Relaxed structures: Fm-3m CoSi2(111) on Im-3m Mo(111)

4 cells of CoSi2(111) on 3 of Mo(111), with [1-10] along [1-21]; the film is strained by +2.8% and +2.8% in the plane and −1.6% along its normal. The learned potential PET-MAD placed the film on the substrate, for up to three pairs of terminations. DFT then relaxed up to 6 Å on each side of the interface, with the rest of the substrate held and the rest of the film rigid, and the same atoms of each slab alone.

The interface (16 Co, 39 Mo and 32 Si atoms), relaxed in r2SCAN+rVV10:
87
Lattice="0 7.713 0 -6.6797 -3.8565 0 0 0 35.84" pbc="T T F"
Mo -4.448 -0.006 6.796
Mo -6.674 3.851 6.796
Mo -2.221 3.851 6.796
Mo -6.676 1.283 7.516
Mo -2.222 1.283 7.516
Mo -4.449 5.139 7.516
Mo -6.676 -1.289 8.24
Mo -4.45 2.567 8.24
Mo -2.223 6.424 8.24
Mo -4.45 -0.003 9.235
Mo -6.677 3.853 9.235
Mo -2.224 3.853 9.235
Mo -6.678 1.284 10.131
Mo -2.224 1.284 10.131
Mo -4.451 5.141 10.131
Mo -6.678 -1.287 11.022
Mo -4.452 2.57 11.022
Mo -2.225 6.426 11.022
Mo -4.453 0 11.978
Mo 0 0 11.978
Mo -2.227 3.857 11.978
Mo -4.463 -2.575 12.879
Mo -6.678 1.295 12.879
Mo -2.22 1.278 12.879
Mo -4.451 2.578 13.765
Mo -0.006 2.572 13.765
Mo -2.225 6.423 13.766
Mo -4.452 0 14.628
Mo -2.226 3.856 14.601
Mo -0.001 -0.001 14.724
Mo -4.478 -2.561 15.598
Mo -6.654 1.302 15.598
Mo -2.222 1.258 15.599
Mo -4.445 2.592 16.474
Mo -0.018 2.563 16.473
Mo -2.206 6.409 16.474
Mo -2.226 3.858 17.077
Mo -4.455 -0.001 17.166
Mo -6.678 3.856 17.523
Si -5.488 -1.922 18.709
Si -2.27 0.064 18.708
Si -5.597 1.86 18.71
Co -1.071 1.942 19.395
Co -4.46 3.815 19.396
Si -2.225 3.856 19.398
Co -1.145 5.813 19.394
Co -4.452 0 19.514
Si -3.378 -1.872 20.233
Si -6.61 0.007 20.233
Si 0.001 0 20.203
Si -3.368 1.867 20.233
Si -1.104 1.921 21.729
Si -4.462 3.846 21.73
Si -1.115 5.794 21.727
Si -4.453 -0.001 21.82
Co -6.678 -3.856 22.456
Co -3.324 1.932 22.49
Co -0.005 3.87 22.489
Co -3.342 5.775 22.489
Si -5.572 -1.926 23.189
Si -2.217 -0.002 23.188
Si -5.56 1.941 23.188
Si -2.222 3.861 23.178
Si -3.345 1.917 24.776
Si -0.005 3.845 24.776
Si -3.345 5.773 24.776
Si -0.005 7.702 24.776
Co -5.574 -1.941 25.488
Co -2.234 -0.013 25.488
Co -5.574 1.916 25.488
Co -2.234 3.844 25.488
Si -4.458 -0.011 26.213
Si -1.118 1.917 26.213
Si -4.458 3.846 26.213
Si -1.118 5.774 26.213
Si -5.572 -1.947 27.793
Si -2.232 -0.019 27.793
Si -5.572 1.91 27.793
Si -2.232 3.838 27.793
Co -4.46 -0.022 28.497
Co -1.12 1.907 28.497
Co -4.46 3.835 28.497
Co -1.12 5.763 28.497
Si -3.347 1.911 29.085
Si -0.007 3.839 29.085
Si -3.347 5.767 29.085
Si -0.007 7.696 29.085

The strained slab of Fm-3m CoSi2(111) alone (16 Co and 32 Si atoms), relaxed in r2SCAN+rVV10:
48
Lattice="0 7.713 0 -6.6797 -3.8565 0 0 0 24" pbc="T T F"
Si -5.568 -1.931 6.942
Si -2.228 -0.003 6.942
Si -5.568 1.925 6.941
Si -2.228 3.853 6.941
Co -4.456 -0.006 7.525
Co -1.117 1.922 7.525
Co -4.456 3.851 7.525
Co -1.117 5.779 7.525
Si -3.343 1.923 8.204
Si -0.003 3.851 8.204
Si -3.343 5.78 8.204
Si -0.003 7.708 8.204
Si -4.456 -0.007 9.789
Si -1.117 1.922 9.79
Si -4.456 3.85 9.789
Si -1.117 5.778 9.79
Co -3.341 1.926 10.507
Co -0.001 3.854 10.507
Co -3.341 5.782 10.507
Co -0.001 7.711 10.507
Si -5.566 -1.93 11.188
Si -2.227 -0.002 11.188
Si -5.566 1.926 11.188
Si -2.227 3.855 11.188
Si -6.678 -0.003 12.791
Si -3.339 1.925 12.791
Si -6.678 3.853 12.791
Si -3.339 5.781 12.791
Co -5.567 -1.933 13.503
Co -2.227 -0.005 13.503
Co -5.567 1.924 13.503
Co -2.227 3.852 13.503
Si -4.452 -0.003 14.228
Si -1.112 1.925 14.228
Si -4.452 3.854 14.228
Si -1.112 5.782 14.228
Si -5.566 -1.939 15.809
Si -2.226 -0.011 15.809
Si -5.566 1.917 15.809
Si -2.226 3.846 15.809
Co -4.453 -0.014 16.512
Co -1.113 1.915 16.512
Co -4.453 3.843 16.512
Co -1.113 5.771 16.512
Si -3.34 1.919 17.1
Si 0 3.847 17.1
Si -3.34 5.775 17.1
Si 0 7.704 17.1
